Relaxed crystal structures

NdBO3 (P-1), relaxed in r2SCAN:
{"group": "P-1", "cell": {"a": 6.313, "b": 6.576, "c": 6.576, "alpha": 93.77, "beta": 107.98, "gamma": 107.18}, "sites": [["Nd", "2i", 0.0627, 0.3475, 0.2711], ["Nd", "2i", 0.4365, 0.215, 0.8093], ["B", "2i", 0.0233, 0.7864, 0.2423], ["B", "2i", 0.4954, 0.2742, 0.2745], ["O", "2i", 0.0265, 0.0268, 0.767], ["O", "2i", 0.0877, 0.3601, 0.6469], ["O", "2i", 0.1481, 0.7171, 0.1301], ["O", "2i", 0.3753, 0.8308, 0.799], ["O", "2i", 0.3794, 0.3843, 0.1284], ["O", "2i", 0.4629, 0.2705, 0.4684]]}

NaVO3 (Pnma), relaxed in r2SCAN:
{"group": "Pnma", "cell": {"a": 14.3, "b": 3.591, "c": 5.336}, "sites": [["Na", "4c", 0.1722, 0.25, 0.1171], ["V", "4c", 0.4142, 0.25, 0.0749], ["O", "4c", 0.0524, 0.25, 0.4997], ["O", "4c", 0.3152, 0.25, 0.9128], ["O", "4c", 0.3893, 0.25, 0.373]]}

BiBO3 (P21/c), relaxed in r2SCAN:
{"group": "P2_1/c", "cell": {"a": 6.616, "b": 5.052, "c": 8.321, "beta": 109.25}, "sites": [["Bi", "4e", 0.2414, 0.2395, 0.1237], ["B", "4e", 0.2895, 0.7472, 0.8878], ["O", "4e", 0.1651, 0.6229, 0.4663], ["O", "4e", 0.2614, 0.0223, 0.363], ["O", "4e", 0.4296, 0.615, 0.3281]]}

LiAsO3 (R-3), relaxed in r2SCAN:
{"group": "R-3", "cell": {"a": 4.814, "c": 14.187}, "sites": [["Li", "6c", 0, 0, 0.134], ["As", "6c", 0, 0, 0.3387], ["O", "18f", 0.0079, 0.3762, 0.9274]]}

NaTaO3 (Pnma), relaxed in r2SCAN:
{"group": "Pnma", "cell": {"a": 5.522, "b": 7.77, "c": 5.455}, "sites": [["Na", "4c", 0.0258, 0.25, 0.5047], ["Ta", "4a", 0, 0, 0], ["O", "4c", -0.0139, 0.25, 0.0693], ["O", "8d", 0.2129, 0.5355, 0.2881]]}

LaErO3 (Pnma), relaxed in r2SCAN:
{"group": "Pnma", "cell": {"a": 6.045, "b": 8.436, "c": 5.848}, "sites": [["La", "4c", 0.0491, 0.25, 0.4851], ["Er", "4a", 0, 0, 0], ["O", "4c", 0.4458, 0.25, 0.6242], ["O", "8d", 0.195, 0.566, 0.6932]]}

CaSiO3 (C2/c), relaxed in r2SCAN:
{"group": "C2/c", "cell": {"a": 11.806, "b": 6.846, "c": 10.513, "beta": 111.26}, "sites": [["Ca", "4c", 0.25, 0.25, 0], ["Ca", "8f", 0.0869, 0.2407, 0.499], ["Si", "4e", 0, 0.8407, 0.25], ["Si", "8f", 0.1281, 0.4528, 0.2447], ["O", "4e", 0, 0.3581, 0.25], ["O", "8f", 0.0499, 0.0558, 0.8948], ["O", "8f", 0.1116, 0.3061, 0.7477], ["O", "8f", 0.1277, 0.4043, 0.096], ["O", "8f", 0.2293, 0.3989, 0.3876]]}

SrSiO3 (C2/c), relaxed in r2SCAN:
{"group": "C2/c", "cell": {"a": 12.345, "b": 7.152, "c": 10.892, "beta": 111.61}, "sites": [["Sr", "4c", 0.25, 0.25, 0], ["Sr", "8f", 0.0869, 0.2404, 0.4991], ["Si", "4e", 0, 0.8316, 0.25], ["Si", "8f", 0.1239, 0.4579, 0.2463], ["O", "4e", 0, 0.3686, 0.25], ["O", "8f", 0.0472, 0.0654, 0.8892], ["O", "8f", 0.1067, 0.3105, 0.7482], ["O", "8f", 0.127, 0.4079, 0.105], ["O", "8f", 0.2224, 0.4059, 0.3846]]}

CaSeO3 (P21/c), relaxed in r2SCAN:
{"group": "P2_1/c", "cell": {"a": 6.4, "b": 6.795, "c": 8.184, "beta": 127.21}, "sites": [["Ca", "4e", 0.1502, 0.1282, 0.3757], ["Se", "4e", 0.3548, 0.6624, 0.5976], ["O", "4e", 0.0862, 0.6853, 0.9812], ["O", "4e", 0.2108, 0.028, 0.9307], ["O", "4e", 0.3972, 0.5837, 0.8129]]}

CsNO3 (Pmmn), relaxed in r2SCAN:
{"group": "Pmmn", "origin": 2, "cell": {"a": 5.591, "b": 6.173, "c": 5.087}, "sites": [["Cs", "2a", 0.25, 0.25, 0.0991], ["N", "2b", 0.25, 0.75, 0.4921], ["O", "2b", 0.25, 0.75, 0.245], ["O", "4e", 0.25, 0.5741, 0.6153]]}
